Relaxed crystal structures

Ba2SrCr2O8 (P1), relaxed in r2SCAN+U:
{"group": "P1", "cell": {"a": 5.682, "b": 5.685, "c": 7.71, "alpha": 68.44, "beta": 68.75, "gamma": 60.42}, "sites": [["Ba", "1a", 0, 0, 0], ["Ba", "1a", 0.2213, 0.1861, 0.3861], ["Sr", "1a", 0.8126, 0.7745, 0.6153], ["Cr", "1a", 0.4256, 0.3887, 0.7753], ["Cr", "1a", 0.61, 0.575, 0.2221], ["O", "1a", 0.2381, 0.312, 0.6917], ["O", "1a", 0.2597, 0.717, 0.306], ["O", "1a", 0.3359, 0.7376, 0.699], ["O", "1a", 0.3721, 0.2793, 0.0143], ["O", "1a", 0.7161, 0.6309, 0.9818], ["O", "1a", 0.7321, 0.2224, 0.3111], ["O", "1a", 0.7459, 0.7043, 0.3107], ["O", "1a", 0.7721, 0.2098, 0.6915]]}

Cr2VWO8 (C2/m), relaxed in PBE+U:
{"group": "C2/m", "cell": {"a": 9.17, "b": 6.036, "c": 4.586, "beta": 91.61}, "sites": [["V", "2a", 0, 0, 0], ["W", "2b", 0, 0.5, 0], ["Cr", "4f", 0.25, 0.25, 0.5], ["O", "4i", 0.1454, 0, 0.2933], ["O", "4i", 0.6525, 0, 0.2991], ["O", "8j", 0.0965, 0.2601, 0.8053]]}

Cr2VMoO8 (C2), relaxed in r2SCAN+U:
{"group": "C2", "cell": {"a": 9.062, "b": 6.001, "c": 4.53, "beta": 92.15}, "sites": [["Cr", "4c", 0.2443, 0, 0.507], ["V", "2a", 0, 0.7795, 0], ["Mo", "2a", 0, 0.282, 0], ["O", "4c", 0.0934, 0.0142, 0.8074], ["O", "4c", 0.1021, 0.4893, 0.7966], ["O", "4c", 0.145, 0.7431, 0.2934], ["O", "4c", 0.153, 0.2493, 0.2978]]}

CrVO4 (Pnc2), relaxed in r2SCAN+U:
{"group": "Pnc2", "cell": {"a": 4.796, "b": 4.408, "c": 5.545}, "sites": [["V", "2a", 0, 0, 0.175], ["Cr", "2b", 0.5, 0, 0.8367], ["O", "4c", 0.6859, 0.2191, 0.0996], ["O", "4c", 0.1609, 0.2419, 0.8628]]}

Cr2VMoO8 (Imm2), relaxed in r2SCAN+U:
{"group": "Imm2", "cell": {"a": 6.393, "b": 6.481, "c": 5.928}, "sites": [["Cr", "2a", 0, 0, 0], ["V", "2a", 0, 0, 0.5142], ["Cr", "2b", 0, 0.5, 0.2516], ["Mo", "2b", 0, 0.5, 0.7577], ["O", "4d", 0, 0.3037, 0.9896], ["O", "4d", 0, 0.3035, 0.5076], ["O", "4c", 0.1942, 0, 0.7477], ["O", "4c", 0.1986, 0, 0.2524]]}
